Relaxed structures from a DFT study of a C vacancy near the interface of SiO2 on the polar faces of 4H-SiC

They can include metastable forms and reference structures, such as a clean host or a free molecule. Learned potentials proposed many of the starting structures, and made any amorphous part.

A periodic cell (C90H8O63Si120, charge +1, net moment 1 μB), relaxed in r2SCAN:
281
Lattice="11.0972 0 0 -0.4268 11.089 0 -0.8096 0.6209 25.9901" pbc="T T T"
C 4.024 4.654 0.518
C 4.916 1.625 0.63
C 10.835 0.095 0.746
C 7.95 1.04 0.715
C 1.883 2.347 0.739
C 0.985 5.312 0.741
C 6.077 6.861 0.671
C 8.263 9.011 0.675
C 10.014 3.051 0.778
C 7.013 3.885 0.76
C 9.172 6.071 0.774
C 0.227 8.255 0.793
C 5.259 9.775 0.767
C 2.323 10.485 0.75
O 3.185 7.608 1.027
Si 3.608 2.878 1.239
Si 6.583 2.167 1.337
Si 5.717 5.117 1.291
Si 2.737 5.805 1.257
Si 7.824 7.314 1.322
Si 7.021 10.307 1.253
Si 1.447 0.623 1.363
Si 0.608 3.558 1.383
Si 8.727 4.314 1.367
Si -0.244 6.569 1.444
Si 4.899 8.083 1.407
Si 1.881 8.817 1.421
Si 9.981 9.483 1.361
Si 4.021 11.032 1.355
Si 9.623 1.355 1.484
C 1.462 0.647 3.245
C 6.585 2.14 3.222
C 3.609 2.882 3.16
C 8.727 4.349 3.242
C 5.717 5.1 3.189
C 2.744 5.825 3.158
C 7.861 7.304 3.21
C 4.877 8.06 3.247
C 9.992 9.503 3.242
C 7.022 10.299 3.174
C 4.026 11.021 3.232
C 9.594 1.376 3.317
C 0.615 3.593 3.256
C -0.229 6.558 3.289
C 1.897 8.789 3.263
Si 5.302 3.371 3.844
Si 2.331 4.099 3.842
Si 6.598 8.562 3.849
Si 6.165 0.419 3.859
Si 3.175 1.162 3.859
Si 0.202 1.878 3.916
Si 8.291 2.623 3.882
Si 10.435 4.827 3.892
Si 7.431 5.581 3.851
Si 4.45 6.321 3.853
Si 1.48 7.053 3.882
Si 9.568 7.79 3.885
Si 3.603 9.304 3.892
Si 0.601 10.018 3.894
Si 8.717 10.74 3.889
C 6.164 0.405 5.748
C 5.306 3.369 5.74
C 2.336 4.11 5.741
C 7.436 5.584 5.74
C 4.449 6.33 5.74
C 6.588 8.554 5.739
C 3.177 1.159 5.757
C 0.195 1.883 5.788
C 8.291 2.621 5.761
C 10.436 4.836 5.766
C 1.485 7.059 5.76
C 9.576 7.795 5.765
C 3.602 9.293 5.771
C 0.612 10.018 5.778
C 8.717 10.743 5.769
Si 1.474 0.658 6.412
Si 9.572 1.384 6.388
Si 6.581 2.127 6.381
Si 3.608 2.878 6.396
Si 0.631 3.614 6.39
Si 8.721 4.348 6.377
Si 5.727 5.096 6.372
Si 2.756 5.829 6.399
Si -0.227 6.564 6.382
Si 7.859 7.314 6.372
Si 4.882 8.056 6.386
Si 1.899 8.787 6.405
Si 10 9.52 6.405
Si 7.011 10.269 6.402
Si 4.033 11.018 6.402
C 5.723 5.101 8.249
C 7.857 7.322 8.243
C 1.474 0.661 8.295
C 9.572 1.382 8.257
C 6.577 2.118 8.261
C 3.609 2.876 8.289
C 0.638 3.618 8.263
C 8.726 4.348 8.25
C 2.754 5.832 8.288
C -0.22 6.572 8.252
C 4.883 8.055 8.273
C 1.901 8.788 8.287
C 10.005 9.525 8.285
C 7.01 10.271 8.289
C 4.031 11.013 8.292
Si 6.989 3.848 8.849
Si 9.156 6.104 8.84
Si 7.87 0.909 8.925
Si 1.905 2.393 8.935
Si 10.033 3.097 8.86
Si 4.03 4.599 8.93
Si 1.046 5.337 8.924
Si 6.161 6.821 8.902
Si 3.184 7.557 8.93
Si 0.191 8.292 8.914
Si 8.291 9.037 8.915
Si 5.305 9.776 8.933
Si 2.327 10.515 8.928
Si -0.67 11.257 8.917
Si 4.88 1.644 8.951
C 10.046 3.087 10.719
C 6.981 3.84 10.698
C 9.158 6.111 10.686
C 7.874 0.915 10.833
C 1.904 2.402 10.837
C 4.034 4.602 10.833
C 1.047 5.336 10.829
C 6.163 6.822 10.795
C 3.189 7.561 10.832
C 0.189 8.288 10.802
C 8.292 9.037 10.806
C 5.306 9.776 10.833
C 2.324 10.517 10.812
C -0.672 11.267 10.807
C 4.877 1.643 10.875
Si 8.728 4.346 11.12
Si 1.468 0.668 11.422
Si 5.768 5.085 11.406
Si -0.262 6.554 11.416
Si 7.878 7.292 11.406
Si 1.893 8.792 11.436
Si 10.01 9.536 11.413
Si 9.583 1.418 11.467
Si 6.603 2.155 11.467
Si 3.598 2.894 11.513
Si 0.599 3.615 11.47
Si 2.76 5.837 11.47
Si 4.898 8.053 11.479
Si 7.018 10.271 11.454
Si 4.019 10.99 11.492
C 8.736 4.331 12.843
C 1.474 0.671 13.277
C 5.812 5.074 13.285
C -0.288 6.528 13.317
C 7.898 7.264 13.302
C 1.876 8.79 13.31
C 10.014 9.552 13.282
C 7.019 10.272 13.34
C 9.581 1.446 13.443
C 6.617 2.168 13.399
C 0.562 3.62 13.421
C 2.78 5.853 13.373
C 4.916 8.048 13.419
C 4.018 10.973 13.412
C 3.58 2.915 13.471
Si 7.633 5.431 13.819
Si 8.352 2.872 13.902
Si 10.192 4.787 13.871
Si 4.551 6.293 13.94
Si 1.418 7.067 13.916
Si 9.592 7.81 13.871
Si 0.616 10.04 13.904
Si 8.726 10.771 13.948
Si 6.168 0.417 13.979
Si 3.163 1.142 13.971
Si 0.223 1.869 14.005
Si 5.345 3.406 13.979
Si 6.658 8.521 13.982
Si 2.244 4.189 14.057
Si 3.555 9.21 14.051
C 8.716 4.4 15.168
H 1.26 7.141 15.364
O 9.532 7.945 15.502
O 0.673 10.214 15.55
O 6.062 0.403 15.596
O 2.962 1.029 15.602
O 5.508 3.619 15.611
O 4.787 6.16 15.57
O 6.981 8.562 15.615
O 8.729 10.518 15.581
O 0.43 1.662 15.665
O 1.991 4.479 15.673
O 3.336 8.934 15.67
Si 1.536 0.551 16.23
Si 8.478 9.007 16.151
H 8.697 4.442 16.254
Si 5.183 4.909 16.537
H 10.403 1.747 17.096
Si 2.397 5.131 17.11
O 2.444 6.747 17.117
Si 3.08 8.245 17.133
Si 6.223 0.738 17.154
O 7.452 1.775 17.308
O 3.876 4.562 17.425
O 4.888 1.461 17.735
O 6.271 5.282 17.668
O 8.736 8.962 17.721
O 1.666 0.434 17.829
O 4.53 8.189 17.835
O 6.066 10.41 17.909
O 10.019 1.534 17.959
O 2.083 9.111 18.073
O 1.495 4.573 18.335
Si 8.605 2.152 18.376
O 8.715 3.774 18.518
O 8.936 6.483 18.709
Si 5.569 9.074 18.686
Si 1.477 10.34 18.934
Si 8.381 7.988 18.956
Si 4.552 2.213 19.131
O 6.771 8.073 19.092
O 2.979 2.56 19.251
Si 5.872 5.042 19.262
O 5.465 3.49 19.423
Si 8.689 5.075 19.485
Si 1.881 3.665 19.633
O 0.044 10.049 19.609
H 4.828 5.945 19.736
O 8.153 1.453 19.77
O 4.857 9.56 20.048
O 7.218 5.223 20.148
O 0.517 2.984 20.188
O 2.492 10.67 20.18
O 4.972 1.166 20.282
O 9.059 8.585 20.286
O 9.789 4.865 20.648
Si 4.041 10.785 20.69
Si -1.002 9.713 20.787
O 2.474 4.578 20.873
Si 8.665 1.168 21.266
Si -0.525 3.595 21.28
O 9.25 10.989 21.312
O 1.055 6.652 21.579
O 9.515 2.474 21.732
O -0.163 9.064 22.022
Si 1.649 5.229 22.103
O 7.351 0.93 22.207
O 4.457 10.752 22.267
O 0.415 4.216 22.48
Si 0.367 7.678 22.639
Si 5.611 11.588 23.067
O -0.943 6.868 23.239
O 2.488 5.627 23.457
O 5.3 1.724 23.815
O 8.902 4.512 24.11
O 3.846 8.138 24.146
O 3.766 3.647 24.219
Si 2.177 8.166 24.182
O 2.767 1.27 24.322
O 9.759 2.052 24.307
O 5.007 5.934 24.334
O 6.592 8.245 24.277
O 2.047 9.772 24.341
O 8.66 10.389 24.316
O 6.108 10.682 24.311
O -0.037 11.27 24.331
Si 9.678 5.929 24.458
Si 3.57 5.174 24.602
Si 4.054 2.162 24.728
Si 5.216 7.5 24.766
Si 7.263 9.675 24.808
Si 1.461 11.141 24.886
Si 9.592 11.637 24.867
Si 8.811 3.153 25.033
O 7.462 2.154 25.318
O -0.019 5.704 25.304
O 8.62 6.822 25.327
H 0.995 2.98 25.633
H 6.23 4.495 25.655
H -0.603 8.844 25.687
H 4.403 10.359 25.664

A periodic cell (C90H8O63Si120), relaxed in r2SCAN:
281
Lattice="11.0972 0 0 -0.4268 11.089 0 -0.8096 0.6209 25.9901" pbc="T T T"
C 4.059 4.691 0.525
C 10.874 0.104 0.749
C 7.971 1.047 0.732
C 4.94 1.654 0.657
C 0.984 5.322 0.727
C 6.162 6.862 0.748
C 8.299 9.027 0.706
C 2.372 10.498 0.693
C 1.905 2.371 0.759
C 10.031 3.056 0.785
C 7.037 3.9 0.775
C 9.187 6.073 0.821
C 0.241 8.263 0.788
C 5.299 9.809 0.78
Si 3.631 2.911 1.249
Si 1.49 0.626 1.348
Si 6.606 2.182 1.347
Si 5.75 5.137 1.311
Si 2.755 5.85 1.255
Si 7.047 10.318 1.267
Si 4.047 11.048 1.349
Si 0.625 3.57 1.385
Si 8.746 4.32 1.388
Si -0.221 6.586 1.445
Si 7.865 7.331 1.371
Si 4.89 8.084 1.353
Si 1.94 8.795 1.367
Si 10.019 9.495 1.365
Si 9.652 1.361 1.485
C 1.489 0.658 3.24
C 6.606 2.154 3.237
C 3.629 2.904 3.173
C 5.737 5.111 3.21
C 2.757 5.846 3.166
C 7.888 7.323 3.249
C 4.878 8.072 3.232
C 1.925 8.799 3.244
C 7.043 10.311 3.189
C 4.043 11.036 3.236
C 9.615 1.385 3.323
C 0.632 3.609 3.263
C 8.745 4.357 3.263
C -0.211 6.572 3.297
C 10.019 9.516 3.251
Si 2.347 4.116 3.842
Si 4.464 6.34 3.849
Si 6.604 8.575 3.843
Si 6.181 0.432 3.86
Si 3.196 1.177 3.857
Si 0.225 1.888 3.911
Si 8.31 2.631 3.89
Si 5.322 3.387 3.853
Si 10.453 4.842 3.897
Si 7.449 5.594 3.864
Si 1.5 7.074 3.877
Si 9.593 7.806 3.898
Si 3.619 9.315 3.882
Si 0.63 10.028 3.879
Si 8.739 10.748 3.893
C 2.35 4.126 5.747
C 4.462 6.345 5.745
C 6.596 8.567 5.742
C 6.177 0.419 5.755
C 3.192 1.174 5.761
C 0.211 1.896 5.789
C 8.306 2.632 5.771
C 5.321 3.381 5.753
C 10.451 4.85 5.775
C 7.45 5.596 5.754
C 1.5 7.076 5.763
C 9.594 7.809 5.778
C 3.615 9.307 5.771
C 0.63 10.031 5.775
C 8.733 10.754 5.776
Si 1.49 0.67 6.408
Si 9.588 1.395 6.389
Si 6.595 2.139 6.385
Si 3.621 2.893 6.397
Si 0.645 3.627 6.39
Si 8.735 4.361 6.381
Si 5.739 5.111 6.375
Si 2.769 5.845 6.398
Si -0.211 6.579 6.385
Si 7.872 7.329 6.372
Si 4.892 8.07 6.385
Si 1.914 8.803 6.402
Si 10.018 9.534 6.406
Si 7.023 10.281 6.401
Si 4.045 11.03 6.399
C 7.867 7.337 8.247
C 1.484 0.674 8.297
C 9.583 1.395 8.262
C 6.587 2.131 8.267
C 3.619 2.889 8.294
C 0.648 3.631 8.267
C 8.736 4.361 8.257
C 5.732 5.115 8.255
C 2.764 5.846 8.292
C -0.209 6.585 8.258
C 4.891 8.069 8.277
C 1.911 8.802 8.289
C 10.016 9.54 8.289
C 7.02 10.285 8.292
C 4.04 11.026 8.294
Si 9.166 6.118 8.841
Si 7.88 0.923 8.926
Si 1.914 2.405 8.936
Si 10.043 3.11 8.863
Si 6.997 3.862 8.851
Si 4.038 4.612 8.932
Si 1.056 5.35 8.925
Si 6.168 6.836 8.903
Si 3.192 7.571 8.931
Si 0.201 8.306 8.914
Si 8.301 9.051 8.915
Si 5.314 9.79 8.934
Si 2.336 10.529 8.928
Si -0.659 11.271 8.918
Si 4.888 1.657 8.952
C 10.052 3.101 10.723
C 6.986 3.854 10.701
C 9.162 6.125 10.688
C 7.88 0.929 10.835
C 1.909 2.415 10.841
C 4.039 4.615 10.837
C 1.052 5.348 10.832
C 6.167 6.836 10.798
C 3.193 7.574 10.834
C 0.194 8.301 10.802
C 8.297 9.051 10.808
C 5.311 9.79 10.836
C 2.328 10.531 10.814
C -0.666 11.28 10.809
C 4.882 1.656 10.879
Si 8.733 4.36 11.121
Si 1.473 0.681 11.425
Si 5.772 5.098 11.408
Si -0.258 6.567 11.415
Si 7.882 7.305 11.406
Si 1.896 8.806 11.435
Si 10.014 9.549 11.413
Si 9.588 1.432 11.468
Si 6.607 2.169 11.468
Si 3.602 2.907 11.516
Si 0.604 3.627 11.473
Si 2.765 5.85 11.472
Si 4.901 8.067 11.481
Si 7.021 10.286 11.456
Si 4.022 11.004 11.494
C 8.737 4.345 12.844
C 1.474 0.685 13.28
C 5.814 5.087 13.288
C -0.288 6.541 13.316
C 7.898 7.278 13.301
C 1.874 8.804 13.307
C 10.014 9.566 13.28
C 7.018 10.287 13.342
C 9.583 1.46 13.444
C 6.618 2.183 13.401
C 0.563 3.632 13.423
C 2.781 5.866 13.377
C 4.915 8.062 13.421
C 4.016 10.986 13.413
C 3.58 2.927 13.476
Si 7.634 5.445 13.82
Si 8.354 2.886 13.903
Si 10.193 4.8 13.872
Si 4.551 6.305 13.944
Si 1.418 7.081 13.915
Si 9.593 7.824 13.868
Si 0.615 10.054 13.905
Si 8.726 10.786 13.946
Si 6.164 0.433 13.983
Si 3.161 1.153 13.979
Si 0.224 1.881 14.011
Si 5.345 3.419 13.983
Si 6.658 8.534 13.98
Si 2.243 4.202 14.062
Si 3.551 9.223 14.051
C 8.718 4.415 15.169
H 1.253 7.158 15.36
O 9.531 7.96 15.498
O 0.665 10.224 15.55
O 6.038 0.436 15.597
O 2.954 1.035 15.609
O 5.502 3.63 15.614
O 4.786 6.169 15.572
O 6.981 8.575 15.611
O 8.728 10.533 15.577
O 0.425 1.671 15.671
O 1.981 4.488 15.675
O 3.311 8.95 15.664
Si 8.477 9.023 16.148
Si 1.527 0.556 16.243
H 8.698 4.456 16.255
Si 5.173 4.918 16.544
H 10.384 1.757 17.128
Si 2.382 5.141 17.116
O 2.422 6.756 17.104
Si 3.055 8.255 17.129
Si 6.199 0.752 17.162
O 7.425 1.793 17.311
O 3.863 4.575 17.424
O 6.261 5.282 17.673
O 8.737 8.978 17.712
O 1.645 0.434 17.841
O 4.863 1.46 17.762
O 4.519 8.184 17.79
O 6.061 10.41 17.876
O 9.982 1.526 17.976
O 2.065 9.119 18.072
O 1.481 4.587 18.338
Si 8.574 2.172 18.386
O 8.707 3.794 18.496
Si 5.553 9.07 18.646
O 8.93 6.496 18.688
Si 8.362 7.997 18.937
O 6.751 8.057 19.032
Si 1.46 10.338 18.958
Si 4.538 2.21 19.17
O 2.98 2.619 19.299
Si 5.868 5.035 19.271
O 5.48 3.477 19.426
Si 8.688 5.091 19.473
O 0.027 10.041 19.632
Si 1.865 3.716 19.669
H 4.814 5.927 19.745
O 8.104 1.5 19.783
O 4.83 9.55 19.989
O 7.219 5.234 20.141
O 0.509 3.002 20.198
O 2.486 10.687 20.178
O 4.941 1.152 20.31
O 8.998 8.613 20.268
O 9.791 4.883 20.624
Si 4.038 10.746 20.705
Si 10.047 9.72 20.795
O 2.397 4.674 20.892
Si 8.64 1.207 21.275
Si -0.535 3.619 21.288
O 9.206 11.018 21.28
O 9.501 2.503 21.73
O 0.951 6.698 21.738
O -0.3 9.064 22.054
Si 1.59 5.28 22.173
O 4.598 10.693 22.23
O 7.353 1.014 22.251
O 0.371 4.224 22.503
Si 0.194 7.709 22.768
Si 5.631 11.59 23.095
O 9.962 6.86 23.244
Si 2.72 8.768 23.393
O 2.448 5.512 23.528
O 5.177 1.62 23.833
O 1.191 8.105 23.979
O 2.493 10.311 24.038
O 8.85 4.489 24.119
O 9.776 2.041 24.321
O 4.135 3.787 24.288
O 4.972 6.131 24.273
O 6.606 8.306 24.31
O 8.713 10.38 24.333
O 0.014 11.239 24.318
O 2.561 1.703 24.436
O 6.18 10.744 24.354
Si 9.597 5.916 24.479
Si 3.624 5.26 24.602
O 3.802 8.358 24.703
Si 4.046 2.271 24.757
Si 7.306 9.704 24.839
Si 1.551 11.31 24.798
Si 5.226 7.617 24.875
Si 9.653 11.626 24.866
Si 8.815 3.137 25.041
O 7.452 2.168 25.331
O -0.084 5.692 25.309
O 8.544 6.79 25.369
H 1.026 3.013 25.654
H 6.245 4.516 25.668
H -0.558 8.836 25.682
H 4.426 10.416 25.681

A periodic cell (C90H8O63Si120), relaxed in r2SCAN:
281
Lattice="11.0972 0 0 -0.4268 11.089 0 -0.8096 0.6209 25.9901" pbc="T T T"
C 4.047 4.596 0.458
C 4.916 1.618 0.615
C 7.941 1.035 0.739
C 1.873 2.356 0.734
C 0.914 5.274 0.674
C 6.054 6.861 0.696
C 8.261 9.008 0.688
C 10.833 0.098 0.753
C 9.993 3.041 0.773
C 7.004 3.888 0.769
Si 2.702 5.917 0.753
C 9.148 6.076 0.775
C 0.247 8.265 0.814
C 5.284 9.803 0.786
C 2.314 10.529 0.795
O 3.242 7.818 1.106
Si 3.605 2.888 1.218
Si 6.573 2.169 1.34
Si 5.687 5.113 1.29
Si 7.804 7.312 1.335
Si 7.027 10.317 1.268
Si 1.443 0.647 1.371
Si 0.592 3.563 1.362
Si 8.717 4.315 1.369
Si -0.245 6.566 1.422
Si 4.903 8.127 1.438
Si 9.986 9.483 1.369
Si 4.024 11.045 1.365
Si 9.617 1.357 1.49
Si 1.902 8.864 1.461
C 3.604 2.896 3.145
C 2.733 5.866 3.071
C 6.578 2.15 3.228
C 0.608 3.609 3.24
C 8.72 4.359 3.245
C 5.704 5.108 3.187
C 7.857 7.315 3.222
C 7.025 10.31 3.19
C 4.026 11.038 3.245
C 1.453 0.667 3.256
C 9.592 1.388 3.324
C -0.236 6.568 3.274
C 4.892 8.086 3.276
C 1.886 8.819 3.297
C 9.99 9.515 3.253
Si 5.291 3.385 3.835
Si 2.334 4.158 3.779
Si 7.418 5.591 3.845
Si 4.411 6.334 3.81
Si 1.495 7.052 3.843
Si 6.163 0.431 3.863
Si 3.17 1.184 3.854
Si 0.202 1.902 3.913
Si 8.286 2.634 3.879
Si 10.433 4.841 3.877
Si 9.57 7.796 3.88
Si 6.599 8.573 3.865
Si 3.602 9.318 3.902
Si 0.597 10.036 3.905
Si 8.718 10.752 3.894
C 5.302 3.38 5.738
C 2.335 4.129 5.716
C 7.432 5.596 5.74
C 4.443 6.344 5.727
C 1.482 7.072 5.749
C 6.163 0.417 5.756
C 3.175 1.173 5.759
C 0.193 1.9 5.789
C 8.288 2.633 5.763
C 10.434 4.849 5.76
C 9.576 7.806 5.766
C 6.592 8.568 5.755
C 3.601 9.308 5.782
C 0.607 10.035 5.79
C 8.717 10.756 5.777
Si 1.472 0.674 6.409
Si 9.572 1.398 6.384
Si 6.577 2.14 6.377
Si 3.6 2.898 6.38
Si 0.636 3.633 6.373
Si 8.72 4.362 6.369
Si 5.718 5.112 6.359
Si 2.753 5.843 6.379
Si -0.223 6.577 6.371
Si 7.861 7.324 6.37
Si 4.88 8.063 6.379
Si 1.895 8.796 6.396
Si 9.999 9.531 6.405
Si 7.011 10.281 6.405
Si 4.03 11.032 6.4
C 8.727 4.359 8.249
C 5.722 5.112 8.246
C -0.218 6.582 8.25
C 7.859 7.331 8.245
C 1.474 0.674 8.298
C 9.573 1.393 8.259
C 6.577 2.13 8.262
C 3.608 2.889 8.284
C 0.64 3.631 8.257
C 2.754 5.843 8.282
C 4.883 8.065 8.274
C 1.901 8.798 8.287
C 10.005 9.535 8.289
C 7.011 10.283 8.295
C 4.03 11.025 8.295
Si 6.989 3.86 8.843
Si 9.159 6.114 8.836
Si 7.871 0.921 8.922
Si 4.878 1.657 8.944
Si 1.906 2.405 8.929
Si 10.036 3.109 8.854
Si 4.029 4.611 8.921
Si 1.049 5.348 8.915
Si 6.161 6.831 8.896
Si 3.184 7.566 8.923
Si 0.193 8.301 8.91
Si 8.292 9.046 8.913
Si 5.305 9.786 8.93
Si 2.327 10.525 8.924
Si -0.669 11.268 8.915
C 10.05 3.096 10.718
C 6.984 3.849 10.696
C 9.161 6.119 10.686
C 7.877 0.924 10.835
C 1.906 2.411 10.837
C 4.037 4.611 10.831
C 1.05 5.344 10.827
C 6.165 6.83 10.795
C 3.192 7.569 10.831
C 0.192 8.296 10.802
C 8.295 9.045 10.808
C 5.309 9.785 10.835
C 2.326 10.525 10.813
C -0.67 11.275 10.808
C 4.879 1.653 10.875
Si 8.732 4.355 11.116
Si 1.472 0.676 11.42
Si 5.77 5.093 11.401
Si -0.258 6.562 11.411
Si 7.881 7.299 11.403
Si 1.897 8.8 11.433
Si 10.013 9.543 11.411
Si 9.586 1.427 11.464
Si 6.605 2.165 11.462
Si 3.6 2.903 11.509
Si 0.603 3.623 11.466
Si 2.764 5.845 11.465
Si 4.901 8.061 11.475
Si 7.021 10.28 11.453
Si 4.021 10.999 11.489
C 8.74 4.337 12.841
C 1.479 0.677 13.278
C 5.816 5.079 13.282
C -0.283 6.534 13.315
C 7.903 7.27 13.301
C 1.882 8.796 13.311
C 10.019 9.558 13.283
C 7.024 10.277 13.342
C 9.586 1.451 13.447
C 6.621 2.174 13.398
C 0.567 3.626 13.422
C 2.785 5.859 13.372
C 4.922 8.054 13.419
C 4.022 10.98 13.413
C 3.585 2.921 13.473
Si 7.638 5.437 13.815
Si 8.357 2.878 13.9
Si 10.197 4.793 13.868
Si 4.557 6.298 13.937
Si 1.423 7.072 13.915
Si 9.598 7.814 13.867
Si 0.621 10.045 13.903
Si 6.173 0.423 13.977
Si 3.167 1.147 13.975
Si 0.23 1.874 14.006
Si 5.35 3.411 13.976
Si 6.665 8.525 13.982
Si 8.732 10.776 13.95
Si 2.25 4.195 14.054
Si 3.562 9.215 14.05
C 8.72 4.407 15.166
H 1.266 7.145 15.363
O 9.541 7.945 15.5
O 6.07 0.408 15.595
O 2.967 1.027 15.608
O 5.518 3.623 15.609
O 4.798 6.165 15.568
O 6.991 8.562 15.617
O 0.678 10.213 15.551
O 8.736 10.517 15.584
O 0.441 1.663 15.668
O 2.003 4.483 15.672
O 3.35 8.939 15.672
Si 1.542 0.546 16.239
Si 8.489 9.005 16.155
H 8.7 4.448 16.252
Si 5.196 4.915 16.534
H 10.417 1.759 17.072
Si 2.412 5.134 17.108
O 2.462 6.75 17.115
Si 3.104 8.245 17.135
Si 6.238 0.729 17.154
O 7.463 1.768 17.314
O 3.891 4.567 17.423
O 4.9 1.441 17.742
O 6.287 5.288 17.662
O 8.76 8.95 17.724
O 4.558 8.18 17.83
O 1.239 11.504 17.839
O 10.038 1.529 17.933
O 6.093 10.397 17.895
O 2.114 9.108 18.081
O 1.51 4.572 18.329
Si 8.626 2.134 18.377
O 8.725 3.756 18.523
O 8.958 6.466 18.706
Si 5.597 9.066 18.683
Si 8.414 7.976 18.965
Si 1.5 10.328 18.952
Si 4.574 2.206 19.136
O 6.802 8.069 19.095
O 3.005 2.57 19.251
Si 5.896 5.037 19.258
O 5.496 3.482 19.404
Si 8.712 5.059 19.489
Si 1.9 3.671 19.633
H 4.847 5.932 19.737
O 0.09 10.008 19.658
O 8.2 1.407 19.762
O 4.883 9.561 20.037
O 7.239 5.217 20.145
O 0.542 2.97 20.172
O 2.527 10.677 20.18
O 4.998 1.167 20.292
O 9.101 8.553 20.296
O 9.812 4.838 20.646
Si 4.074 10.781 20.699
Si -0.953 9.658 20.843
O 2.475 4.596 20.866
Si 8.708 1.127 21.264
Si -0.497 3.569 21.277
O 9.289 10.948 21.328
O 1.028 6.636 21.646
O 9.552 2.439 21.715
Si 1.655 5.219 22.121
O -0.144 9.011 22.091
O 7.386 0.903 22.189
O 4.501 10.735 22.268
O 0.44 4.173 22.479
Si 0.315 7.603 22.764
Si 5.647 11.59 23.064
O 10.005 6.808 23.179
O 2.515 5.582 23.463
O 5.341 1.752 23.768
O 8.757 4.477 24.091
O 3.688 3.542 24.165
O 2.928 0.996 24.313
O 9.706 2.036 24.301
O 5.03 5.899 24.308
O 3.702 8.037 24.292
O 6.498 8.273 24.285
O 8.677 10.362 24.337
O 6.138 10.717 24.326
O -0.005 11.348 24.341
Si 9.531 5.9 24.42
Si 2.017 7.876 24.514
Si 3.617 5.085 24.576
O 1.77 9.505 24.617
Si 4.072 2.081 24.709
Si 5.149 7.475 24.796
Si 7.253 9.666 24.824
Si 1.455 11.027 24.944
Si 9.6 11.634 24.873
Si 8.759 3.133 25.038
O -0.18 5.624 25.249
O 7.422 2.14 25.339
O 8.516 6.819 25.313
H 0.979 2.975 25.627
H 6.226 4.499 25.664
H -0.573 8.879 25.707
H 4.419 10.369 25.684
